Relaxed structures from a DFT study of an O vacancy in amorphous InGaZnO4 of low density (5.53 g/cm³)

They can include metastable forms and reference structures, such as a clean host or a free molecule. Learned potentials proposed many of the starting structures, and made any amorphous part.

A periodic cell (Ga24In24O95Zn24, charge +2), relaxed in HSE06:
167
Lattice="13.0894 0 0 0 13.0894 0 0 0 13.0894" pbc="T T T"
O 7.791 1.963 0.038
In 1.345 7.479 0.002
Ga 4.097 0.777 0.1
Ga 9.509 2.427 0.073
O 9.776 6.863 0.246
O 8.128 9.536 0.206
O 9.494 4.282 0.278
In 0.98 13.068 0.336
In 9.793 10.846 0.354
O 11.735 12.045 0.392
O 1.779 3.481 0.518
O 4.771 2.459 0.594
In 12.96 10.222 0.595
Zn 11.446 7.575 0.875
O 4.296 10.393 0.878
O 13.081 6.208 1.054
O 5.5 7.981 1.127
Zn 5.782 11.639 1.055
Ga 6.526 2.033 1.241
O 2.894 0.095 1.301
Zn 2.555 10.733 1.415
O 10.546 1.88 1.491
O 1.371 8.881 1.471
Zn 7.352 8.61 1.638
O 11.221 9.471 1.58
O 0.202 1.093 1.873
O 6.022 0.371 1.975
Ga 1.118 2.658 2.026
In 9.267 5.611 1.961
O 9.312 12.066 1.978
O 4.273 5.348 2.127
O 0.861 11.466 2.064
In 11.184 0.043 2.249
Zn 4.23 3.443 2.231
Ga 5.676 6.505 2.218
O 7.505 6.656 2.272
O 6.593 10.45 2.401
Zn 4.777 9.333 2.517
O 6.263 3.188 2.7
O 12.831 3.72 2.737
Ga 11.133 2.897 2.909
O 10.952 6.809 2.882
In 12.869 5.771 3.062
Ga 8.059 11.342 3.076
Zn 2.715 0.384 3.233
O 2.636 2.459 3.16
O 9.906 4.157 3.363
Zn 1.61 8.669 3.376
O 3.114 9.883 3.389
Zn 3.273 6.129 3.586
In 11.071 9.742 3.635
O 4.821 7.471 3.725
O 8.983 9.914 3.746
Ga 5.827 0.244 3.761
Ga 0.37 11.492 3.805
O 11.657 11.735 3.758
O 1.494 6.783 3.95
O 11.265 1.417 4.005
O 7.399 12.534 4.322
O 4.221 12.707 4.259
Ga 6.66 3.117 4.462
O 0.229 9.694 4.47
O 1.627 12.447 4.68
Ga 10.724 6.76 4.758
O 5.641 1.671 5.01
O 3.391 4.74 4.963
O 8.214 2.39 5.112
Zn 2.686 2.987 5.06
O 12.249 5.795 5.103
In 3.504 10.932 5.104
O 7.339 7.863 5.176
O 9.223 5.949 5.287
Ga 5.545 8.21 5.254
O 10.522 8.514 5.301
Ga 8.68 9.078 5.343
O 6.411 4.673 5.406
O 5.339 9.986 5.488
In 9.426 3.966 5.553
Ga 11.381 1.333 5.819
Zn 0.901 6.397 5.844
In 8.111 0.488 5.941
Ga 4.758 5.109 6.06
O 11.082 3.121 6.29
Ga 0.711 9.706 6.326
O 2.747 1.718 6.402
In 7.553 6.238 6.51
O 2.524 9.706 6.514
O 10.019 0.335 6.576
In 4.576 0.778 6.574
O 5.236 6.884 6.574
O 8.27 10.14 6.732
In 1.427 13.073 6.726
O 12.889 1.223 6.813
O 0.368 7.992 6.941
Zn 6.451 10.685 6.942
O 13.069 11.235 7.039
O 3.44 12.17 6.96
O 1.133 4.909 7.089
O 6.493 12.772 7.083
In 12.349 4.217 7.392
O 8.527 4.552 7.568
O 4.369 4.69 7.783
O 11.317 5.974 7.907
Ga 12.015 7.644 7.993
O 8.337 7.363 8.053
Zn 8.954 9.232 8.306
In 3.464 10.605 8.325
Zn 2.437 4.512 8.387
Zn 4.592 6.622 8.409
O 5.35 9.753 8.357
Zn 9.659 0.383 8.542
O 10.988 9.076 8.514
In 11.559 11.276 8.465
O 4.99 1.394 8.664
O 8.072 1.465 8.676
Ga 6.579 0.419 8.848
Zn 12.873 1.328 8.845
O 9.489 11.461 8.791
O 1.407 0.19 8.902
In 9.497 5.944 8.945
Zn 8.072 3.367 9.114
O 12.301 3.162 9.218
Zn 4.891 3.385 9.194
Zn 1.683 8.085 9.223
O 11.383 0.207 9.344
O 2.809 6.535 9.268
O 1.915 9.911 9.429
O 2.99 3.221 9.681
O 12.951 7.523 9.656
In 3.04 1.126 9.788
O 6.482 4.108 9.9
Ga 6.038 8.927 9.853
O 5.579 7.124 9.982
O 7.843 9.244 10.088
O 3.581 12.08 10.059
O 6.644 12.151 10.051
O 9.569 4.258 10.308
O 12.385 10.895 10.354
In 8.519 11.196 10.587
In 1.278 11.611 10.564
Ga 11.191 3.336 10.669
Zn 12.756 6.003 10.727
O 10.21 6.917 10.705
In 11.662 8.934 10.676
Ga 6.169 5.57 10.947
Ga 5.102 11.677 11.036
Ga 3.146 6.252 11.101
O 5.302 9.865 11.249
O 0.344 0.309 11.486
In 11.369 13.014 11.486
O 4.43 5.043 11.603
O 10.042 9.745 11.577
O 10.631 1.958 11.715
O 11.921 4.669 11.736
O 1.409 5.796 11.685
O 7.727 6.198 11.677
O 3.141 1.484 11.801
In 8.677 8.136 11.849
Ga 9.56 5.479 11.952
O 9.43 12.361 11.953
O 3.103 7.81 12.059
Zn 3.384 3.391 12.261
O 12.64 8.445 12.464
O 5.317 12.658 12.548
O 1.477 11.118 12.603
Zn 4.519 8.899 12.752
Zn 0.362 4.579 12.979

A periodic cell (Ga24In24O95Zn24, charge +2), relaxed in r2SCAN:
167
Lattice="13.0894 0 0 0 13.0894 0 0 0 13.0894" pbc="T T T"
Zn 3.627 4.032 0.144
Ga 9.541 2.41 0.196
O 9.783 6.821 0.235
O 7.997 9.308 0.154
Zn 7.5 12.949 0.168
Ga 4.351 0.687 0.329
O 7.801 1.827 0.316
O 9.444 4.231 0.329
O 11.423 12.01 0.334
In 9.623 10.678 0.354
O 1.746 3.601 0.547
In 12.908 10.401 0.491
O 4.79 2.504 0.561
Zn 11.41 7.618 0.842
O 13.011 6.315 0.965
O 5.153 7.969 0.951
O 1.493 9.119 1.248
Ga 6.428 2.333 1.403
O 3.071 12.935 1.437
O 0.301 1.212 1.499
O 11.171 9.511 1.51
Zn 2.426 11.047 1.462
O 10.506 1.79 1.628
Zn 7.219 8.412 1.58
O 8.435 11.926 1.556
O 4.076 5.214 1.813
O 5.942 0.602 1.961
In 9.234 5.641 1.965
Ga 5.453 6.378 1.969
O 7.293 6.485 1.994
In 11.69 0.113 2.146
Ga 1.133 2.755 2.057
O 0.589 11.609 2.091
Zn 4.633 9.185 2.414
O 12.756 3.769 2.618
O 6.171 3.457 2.828
O 6.435 9.755 2.797
Zn 4.106 3.567 2.918
O 10.92 6.838 2.902
Ga 11.107 2.919 2.982
In 12.89 5.814 2.99
Ga 7.7 11.071 2.969
O 2.573 2.367 3.124
Zn 1.584 8.752 3.146
O 3.121 10.069 3.138
Zn 2.715 0.463 3.358
O 9.889 4.207 3.409
O 4.834 7.374 3.55
O 1.481 6.904 3.605
In 11.12 9.773 3.56
Ga 5.784 0.253 3.697
O 9.055 10.057 3.665
O 11.577 11.813 3.765
Zn 3.225 6.247 3.894
Ga 0.304 11.506 3.886
O 11.608 1.45 3.995
O 7.204 12.29 4.327
O 0.271 9.691 4.41
O 4.228 12.743 4.361
Ga 6.637 3.244 4.585
O 3.721 4.479 4.631
O 1.641 12.382 4.71
Ga 10.898 6.802 4.805
O 7.593 7.732 4.856
Ga 5.834 8.179 4.907
O 5.824 1.624 5.033
O 8.278 2.465 4.962
O 12.44 5.835 5.075
In 3.48 10.91 5.064
O 10.63 8.59 5.236
Ga 8.797 9.051 5.183
O 6.428 4.771 5.52
O 5.267 9.839 5.475
In 9.457 4.009 5.619
O 9.513 6.024 5.626
In 8.043 0.569 5.739
Ga 11.416 1.297 5.815
Zn 2.649 3.441 5.929
Zn 1.117 6.371 5.869
O 3.052 6.641 6.012
Ga 4.651 5.403 6.059
O 2.679 1.619 6.308
O 11.123 3.09 6.263
Ga 0.701 9.624 6.307
Zn 6.6 10.935 6.292
O 9.945 0.341 6.438
In 4.536 0.8 6.51
In 7.589 6.285 6.527
O 5.546 7.054 6.459
O 2.544 9.618 6.471
O 8.208 10.006 6.593
O 0.276 7.929 6.813
In 1.401 13.069 6.769
O 1.26 4.539 6.917
O 3.445 12.121 6.929
O 12.813 1.154 6.977
O 13.077 11.179 7.013
O 6.516 12.774 6.984
Zn 3.818 8.046 7.077
O 4.143 4.191 7.326
In 12.474 3.976 7.464
O 8.575 4.491 7.601
O 8.441 7.318 8.09
Ga 12.179 7.583 8.106
Zn 8.928 9.197 8.21
O 11.657 5.801 8.266
Zn 9.598 0.322 8.392
Zn 2.529 4.7 8.431
O 4.766 9.201 8.366
In 11.539 11.191 8.445
O 11.015 8.99 8.502
In 3.425 10.77 8.466
O 4.986 1.37 8.613
O 8.057 1.451 8.685
O 9.44 11.349 8.662
Ga 6.562 0.398 8.765
In 9.619 5.86 8.908
O 1.482 0.137 8.96
Zn 4.863 3.42 8.975
Zn 12.893 1.175 9.123
Zn 8.012 3.364 9.126
O 2.763 6.456 9.234
O 11.243 0.134 9.335
O 12.33 3.028 9.34
O 1.78 10.004 9.402
O 3.02 3.233 9.667
O 6.384 4.182 9.799
O 13.068 7.606 9.775
Zn 1.911 8.161 9.76
Ga 5.86 8.848 9.793
In 3.105 1.186 9.929
O 7.681 9.187 9.937
O 6.604 12.087 9.926
O 3.681 12.142 10.096
O 9.552 4.191 10.316
O 12.235 10.918 10.442
In 8.432 11.099 10.454
In 1.149 11.659 10.533
Zn 12.725 5.899 10.564
Ga 11.139 3.252 10.707
O 10.231 6.926 10.687
O 5.49 7.272 10.655
In 11.551 8.875 10.677
Ga 6.136 5.559 10.984
Ga 3.089 6.07 11.005
Ga 5.168 11.729 11.109
O 5.212 9.911 11.216
O 0.14 0.414 11.312
O 9.87 9.745 11.492
In 11.174 12.935 11.478
O 7.798 6.039 11.636
O 11.802 4.682 11.735
O 1.334 5.75 11.663
O 2.861 7.876 11.659
In 8.535 8.028 11.704
O 10.538 1.896 11.789
O 4.437 5.132 11.816
O 3.082 1.014 12.025
Ga 9.656 5.424 11.965
O 9.05 12.35 11.967
Zn 4.673 8.347 12.247
O 12.579 8.592 12.468
O 1.479 11.37 12.607
O 5.628 12.696 12.584
In 1.366 0.404 13.034
Zn 0.293 4.624 12.957
In 1.273 7.555 12.983

A periodic cell (Ga24In24O95Zn24, charge +2), relaxed in HSE06:
167
Lattice="13.0894 0 0 0 13.0894 0 0 0 13.0894" pbc="T T T"
Zn 3.644 4.023 0.116
Ga 9.542 2.404 0.218
O 9.761 6.795 0.239
O 8.023 9.274 0.172
Zn 7.483 12.94 0.175
Ga 4.36 0.691 0.323
O 9.402 4.221 0.326
O 7.82 1.798 0.373
In 9.613 10.677 0.364
O 11.408 12.009 0.356
O 4.83 2.511 0.461
O 1.745 3.597 0.53
In 12.885 10.407 0.513
Zn 11.374 7.611 0.871
O 5.184 7.963 0.891
O 12.99 6.332 0.981
O 1.468 9.139 1.241
Ga 6.409 2.341 1.39
Zn 2.405 11.062 1.443
O 3.05 12.945 1.406
O 0.326 1.212 1.492
O 8.327 11.816 1.534
O 10.543 1.793 1.627
Zn 7.228 8.355 1.559
O 11.142 9.516 1.554
O 4.105 5.17 1.762
O 5.842 0.631 1.926
Ga 5.45 6.349 1.906
Ga 1.138 2.768 2.046
In 9.223 5.596 1.972
O 7.287 6.436 1.985
O 0.576 11.608 2.104
In 11.727 0.128 2.152
Zn 4.612 9.133 2.354
O 12.761 3.781 2.622
O 6.17 3.405 2.86
O 10.884 6.774 2.896
O 6.454 9.604 2.935
Ga 11.118 2.918 2.997
Zn 4.111 3.59 2.951
In 12.897 5.825 2.998
Ga 7.658 11.034 3.015
O 2.574 2.382 3.11
Zn 1.569 8.772 3.138
O 3.143 10.07 3.1
Zn 2.703 0.477 3.325
O 9.845 4.149 3.42
O 1.501 6.912 3.526
O 4.854 7.345 3.472
In 11.09 9.818 3.589
Ga 5.75 0.299 3.671
O 9.061 10.191 3.81
O 11.59 11.831 3.769
Zn 3.228 6.281 3.922
Ga 0.307 11.507 3.899
O 11.63 1.449 3.997
O 7.201 12.388 4.199
O 4.206 12.742 4.314
O 0.276 9.702 4.428
Ga 6.636 3.207 4.627
O 3.728 4.506 4.645
Ga 5.968 8.24 4.676
O 1.635 12.388 4.719
Ga 10.865 6.786 4.79
O 7.699 7.737 4.819
O 5.754 1.622 5.037
In 3.48 10.942 5.017
O 8.235 2.388 5.069
O 12.461 5.911 5.061
O 10.62 8.585 5.22
Ga 8.805 9.108 5.262
O 6.446 4.748 5.545
O 5.17 9.718 5.484
O 9.533 5.959 5.642
In 8.028 0.423 5.738
In 9.432 3.942 5.654
Ga 11.416 1.289 5.812
Zn 1.135 6.389 5.915
Zn 2.677 3.457 5.963
O 3.073 6.704 5.966
Ga 4.67 5.45 6.053
O 11.162 3.096 6.233
O 2.695 1.628 6.348
O 5.598 7.093 6.329
Ga 0.704 9.629 6.319
O 9.94 0.338 6.433
In 4.542 0.78 6.521
In 7.605 6.291 6.482
O 2.549 9.673 6.455
Zn 3.989 8.273 6.702
O 8.119 9.933 6.699
Zn 6.346 10.6 6.84
In 1.415 13.085 6.772
O 1.244 4.55 6.934
O 0.302 7.948 6.869
O 3.443 12.123 6.912
O 12.796 1.096 6.984
O 13.078 11.164 7.045
O 6.495 12.669 7.006
O 4.138 4.256 7.329
In 12.458 3.997 7.476
O 8.605 4.457 7.616
O 8.409 7.263 8.099
Ga 12.171 7.58 8.122
O 5.118 9.562 8.22
O 11.641 5.808 8.267
Zn 8.959 9.126 8.254
Zn 9.617 0.336 8.387
Zn 2.529 4.708 8.445
O 11.004 8.978 8.513
In 3.451 10.815 8.476
In 11.541 11.192 8.452
O 5.01 1.368 8.591
Ga 6.574 0.377 8.745
O 8.06 1.432 8.706
O 9.465 11.36 8.653
Zn 4.865 3.415 8.945
In 9.608 5.836 8.909
O 1.489 0.125 8.976
Zn 12.877 1.161 9.118
Zn 7.994 3.351 9.124
O 12.287 3.017 9.323
O 2.695 6.435 9.285
O 11.238 0.118 9.377
O 1.88 10.008 9.445
O 3.03 3.21 9.648
O 6.374 4.204 9.777
O 13.043 7.616 9.797
Zn 1.886 8.152 9.756
Ga 5.932 8.919 9.766
In 3.116 1.185 9.926
O 6.656 12.094 9.942
O 7.745 9.203 9.97
O 3.743 12.181 10.066
O 9.538 4.201 10.341
O 12.27 10.875 10.404
In 8.491 11.124 10.444
O 5.476 7.322 10.531
In 1.133 11.653 10.534
Zn 12.701 5.918 10.605
Ga 11.129 3.262 10.715
O 10.216 6.92 10.687
In 11.549 8.879 10.691
Ga 6.112 5.608 10.919
Ga 3.042 6.079 11.038
Ga 5.202 11.742 11.091
O 5.204 9.922 11.174
O 0.124 0.4 11.324
O 9.889 9.757 11.515
In 11.168 12.969 11.514
O 7.756 6.076 11.626
O 11.805 4.665 11.743
O 1.304 5.78 11.709
O 2.834 7.88 11.689
In 8.565 8.03 11.713
O 10.531 1.908 11.802
O 4.439 5.191 11.796
O 3.081 1.001 12.011
Ga 9.593 5.417 11.965
O 9.071 12.345 11.982
Zn 4.667 8.341 12.18
O 12.547 8.608 12.496
O 1.44 11.378 12.603
O 5.622 12.676 12.584
In 1.373 0.412 13.017
Zn 0.279 4.633 12.984
In 1.238 7.574 13

A periodic cell (Ga24In24O95Zn24), relaxed in r2SCAN:
167
Lattice="13.0894 0 0 0 13.0894 0 0 0 13.0894" pbc="T T T"
In 1.125 0.304 0.074
O 7.672 2.063 0.083
O 9.465 4.277 0.105
O 8.004 9.537 0.149
Ga 4.046 0.78 0.155
Zn 3.67 4.068 0.187
O 9.77 6.907 0.219
O 11.614 12.076 0.317
In 9.722 10.824 0.362
In 12.966 10.335 0.535
O 1.804 3.549 0.583
O 4.716 2.414 0.673
O 13.001 6.194 0.913
Zn 11.449 7.61 0.855
O 4.27 10.472 0.896
O 5.256 7.997 1.025
Zn 5.827 11.647 1.095
Ga 6.435 2.078 1.333
O 1.472 8.954 1.268
O 2.932 0.023 1.45
O 10.511 1.965 1.357
Zn 7.149 8.614 1.538
O 11.199 9.568 1.523
Zn 2.554 11.048 1.467
O 0.169 1.167 1.665
In 9.056 5.601 1.722
O 4.203 5.186 1.847
Ga 5.467 6.457 2.041
O 7.314 6.649 2.046
O 9.343 12.092 2.02
In 11.235 0.146 2.147
O 6.155 0.344 2.059
Ga 1.171 2.673 2.09
O 0.716 11.466 2.109
O 6.66 10.419 2.433
Zn 4.64 9.301 2.481
Ga 11.112 3.068 2.72
O 12.877 3.717 2.72
O 6.224 3.197 2.838
Zn 4.186 3.533 2.94
O 10.271 4.635 3.015
In 12.914 5.779 2.971
O 11.258 7.222 3.027
Ga 8.184 11.251 3.14
O 2.597 2.383 3.223
Zn 1.571 8.725 3.183
Zn 2.785 0.469 3.397
O 3.057 9.966 3.371
In 11.22 9.303 3.603
O 1.461 6.879 3.69
O 4.853 7.432 3.656
Ga 5.954 0.19 3.829
O 9.21 9.898 3.825
O 11.027 1.651 3.883
Ga 0.342 11.552 3.857
Zn 3.23 6.328 4.029
O 11.752 12.248 4.085
O 0.143 9.733 4.411
O 4.333 12.76 4.417
O 7.429 12.317 4.505
Ga 6.81 3.247 4.567
O 3.702 4.486 4.624
O 1.704 12.384 4.719
Ga 10.835 6.547 4.794
O 7.517 7.72 4.96
O 6.028 1.595 5.146
O 8.451 2.61 5.097
O 12.423 5.659 5.07
In 3.494 10.912 5.146
Ga 5.74 8.121 5.173
Ga 11.441 0.61 5.321
O 9.403 5.624 5.365
O 10.584 8.295 5.445
Ga 8.833 8.918 5.352
O 5.369 9.901 5.412
O 6.368 4.732 5.476
Zn 2.587 3.419 5.835
In 8.037 0.75 5.947
Zn 1.041 6.284 5.908
In 9.901 3.738 6.066
Ga 4.641 5.307 6.083
O 3.004 6.558 6.121
Zn 6.733 10.99 6.207
Ga 0.669 9.651 6.31
O 9.973 0.283 6.418
O 12.764 1.285 6.422
O 2.715 1.63 6.354
In 7.651 6.114 6.449
In 4.564 0.79 6.535
O 2.485 9.665 6.527
O 5.531 6.927 6.627
In 1.352 0.04 6.734
O 8.256 10 6.668
O 0.253 7.936 6.771
O 1.185 4.378 6.911
O 13.025 11.226 6.992
O 3.432 12.153 6.967
O 6.49 12.751 7.046
In 12.402 3.489 7.089
O 4.126 4.156 7.385
Zn 3.771 7.558 7.6
O 8.595 4.45 7.664
O 8.585 7.285 7.897
Ga 12.17 7.579 8.077
O 11.742 5.8 8.3
Zn 8.905 9.166 8.292
Zn 9.661 0.274 8.388
Zn 2.449 4.621 8.428
In 3.363 10.663 8.369
O 8.078 1.423 8.521
O 11.018 8.992 8.535
O 4.682 9.08 8.458
In 11.537 11.151 8.478
O 5.002 1.361 8.661
Ga 6.571 0.372 8.803
In 9.72 5.878 8.848
O 9.424 11.35 8.755
O 1.416 0.175 8.896
Zn 4.857 3.41 9.027
O 2.783 6.525 9.147
O 11.341 0.109 9.238
O 12.314 2.975 9.186
Zn 8.049 3.327 9.177
Zn 12.958 1.21 9.426
O 1.716 10.02 9.39
O 2.997 3.206 9.672
O 13.083 7.614 9.764
In 3.075 1.159 9.866
O 6.417 4.059 9.884
Zn 1.852 8.208 9.851
Ga 5.777 8.729 9.901
O 7.623 9.116 9.984
O 3.61 12.098 10.034
O 6.597 12.119 10.018
O 9.584 4.237 10.272
Zn 12.932 5.782 10.337
O 5.306 7.014 10.35
O 12.251 10.907 10.462
In 8.395 11.072 10.543
In 1.171 11.666 10.539
Ga 11.183 3.278 10.609
O 10.165 6.946 10.672
In 11.572 8.843 10.694
Ga 3.404 6.313 10.944
Ga 6.155 5.489 11.009
Ga 5.084 11.716 11.078
O 5.244 9.9 11.242
O 0.104 0.435 11.295
In 11.168 12.899 11.425
O 9.902 9.714 11.511
O 10.472 1.893 11.579
O 12.035 4.615 11.565
O 1.539 5.8 11.577
O 7.738 6.133 11.677
O 2.917 8.024 11.68
O 4.482 5.104 11.848
Ga 9.6 5.501 11.836
In 8.542 8.106 11.792
O 2.781 1.015 11.938
O 9.225 12.305 11.94
O 12.592 8.542 12.476
O 1.444 11.356 12.586
O 5.336 12.699 12.591
Zn 4.282 9.018 12.695
Zn 0.448 4.582 12.831
Ga 9.414 2.42 13.05
In 1.276 7.462 12.951

A periodic cell (Ga24In24O95Zn24), relaxed in HSE06:
167
Lattice="13.0894 0 0 0 13.0894 0 0 0 13.0894" pbc="T T T"
In 1.13 0.307 0.062
Ga 4.043 0.773 0.139
O 7.682 2.049 0.119
O 9.432 4.278 0.087
Zn 3.697 4.062 0.186
O 9.768 6.894 0.21
O 8.041 9.51 0.156
O 11.599 12.079 0.319
In 9.72 10.827 0.357
In 12.953 10.349 0.548
O 4.728 2.397 0.645
O 1.816 3.557 0.567
Zn 11.444 7.606 0.847
O 13.023 6.215 0.908
O 4.267 10.474 0.902
O 5.257 8.003 1.048
Zn 5.82 11.651 1.098
Ga 6.425 2.064 1.344
O 1.456 8.974 1.258
O 2.928 0.024 1.435
O 10.511 1.98 1.367
Zn 7.153 8.609 1.534
O 11.195 9.571 1.523
Zn 2.545 11.051 1.451
O 0.171 1.18 1.631
In 9.038 5.593 1.694
O 4.241 5.167 1.834
O 7.312 6.634 2.044
O 9.353 12.087 2.016
In 11.232 0.167 2.137
O 6.146 0.335 2.07
Ga 1.168 2.684 2.064
Ga 5.467 6.461 2.055
O 0.712 11.469 2.114
O 6.677 10.418 2.426
Zn 4.638 9.311 2.484
Ga 11.114 3.097 2.718
O 12.875 3.745 2.676
O 6.213 3.162 2.861
Zn 4.175 3.55 2.962
O 10.236 4.645 2.996
In 12.956 5.798 2.958
O 11.283 7.21 3.008
Ga 8.196 11.247 3.134
O 2.588 2.386 3.199
Zn 1.56 8.751 3.172
Zn 2.784 0.475 3.391
O 3.06 9.967 3.382
In 11.212 9.27 3.588
O 1.479 6.902 3.669
O 4.86 7.421 3.672
Ga 5.95 0.176 3.835
O 9.223 9.905 3.834
O 11.038 1.695 3.889
Ga 0.331 11.566 3.856
Zn 3.225 6.36 4.094
O 11.762 12.303 4.064
O 0.108 9.752 4.406
O 4.328 12.75 4.414
O 7.434 12.312 4.494
Ga 6.811 3.225 4.582
O 3.697 4.495 4.645
O 1.694 12.384 4.727
Ga 10.837 6.509 4.757
O 12.441 5.66 5.037
O 7.518 7.707 4.972
O 8.446 2.598 5.129
In 3.491 10.91 5.148
O 6.032 1.57 5.155
Ga 5.746 8.113 5.184
Ga 11.446 0.638 5.31
Ga 8.839 8.904 5.341
O 9.421 5.598 5.378
O 10.574 8.257 5.406
O 5.364 9.889 5.422
O 6.377 4.706 5.5
In 8.046 0.725 5.926
Zn 2.595 3.423 5.88
Zn 1.022 6.282 5.944
In 9.9 3.721 6.089
Ga 4.652 5.292 6.093
O 2.993 6.553 6.15
Zn 6.737 10.97 6.222
O 2.735 1.616 6.345
Ga 0.642 9.666 6.302
O 9.98 0.308 6.408
O 12.777 1.28 6.42
In 7.666 6.095 6.44
In 4.574 0.773 6.538
O 2.451 9.707 6.521
O 5.534 6.909 6.623
In 1.366 0.044 6.731
O 8.258 9.97 6.664
O 0.231 7.953 6.775
O 1.168 4.359 6.939
O 12.996 11.225 7.002
O 3.446 12.147 6.964
O 6.519 12.745 7.044
In 12.405 3.435 7.094
O 4.119 4.162 7.399
Zn 3.803 7.517 7.643
O 8.612 4.443 7.672
O 8.572 7.251 7.901
Ga 12.162 7.603 8.09
O 11.743 5.831 8.337
Zn 8.893 9.131 8.287
Zn 9.668 0.289 8.38
Zn 2.449 4.609 8.449
In 3.359 10.664 8.363
O 11 8.998 8.541
O 4.679 9.091 8.461
In 11.518 11.155 8.479
O 5.015 1.346 8.645
O 8.084 1.426 8.552
O 9.422 11.367 8.736
Ga 6.587 0.369 8.798
In 9.727 5.87 8.848
O 1.42 0.166 8.892
Zn 4.857 3.386 9.029
O 12.293 2.95 9.184
Zn 8.045 3.331 9.187
O 2.781 6.527 9.164
O 11.331 0.101 9.258
Zn 12.952 1.19 9.434
O 1.747 10.034 9.42
O 3 3.166 9.664
O 13.073 7.649 9.773
In 3.081 1.132 9.859
O 6.41 4.071 9.879
Zn 1.846 8.217 9.876
Ga 5.778 8.742 9.901
O 7.624 9.125 9.982
O 3.647 12.104 10.008
O 6.62 12.124 10.019
O 9.589 4.242 10.275
Zn 12.896 5.806 10.33
O 5.302 7.029 10.341
O 12.248 10.9 10.441
In 8.415 11.076 10.517
In 1.145 11.66 10.541
Ga 11.184 3.281 10.617
O 10.151 6.944 10.67
In 11.569 8.862 10.697
Ga 6.145 5.505 10.993
Ga 3.391 6.326 10.959
Ga 5.103 11.72 11.064
O 5.255 9.907 11.244
O 0.096 0.419 11.297
In 11.161 12.913 11.435
O 9.898 9.716 11.496
O 10.475 1.899 11.594
O 12.053 4.605 11.555
O 1.525 5.84 11.569
O 7.721 6.152 11.671
O 2.918 8.03 11.699
O 4.478 5.116 11.832
Ga 9.566 5.504 11.824
In 8.553 8.111 11.781
O 2.777 0.996 11.924
O 9.235 12.286 11.927
O 12.582 8.566 12.476
O 1.416 11.365 12.582
O 5.33 12.692 12.583
Zn 4.298 9.025 12.699
Zn 0.468 4.605 12.819
In 1.262 7.492 12.944
Ga 9.412 2.423 13.059
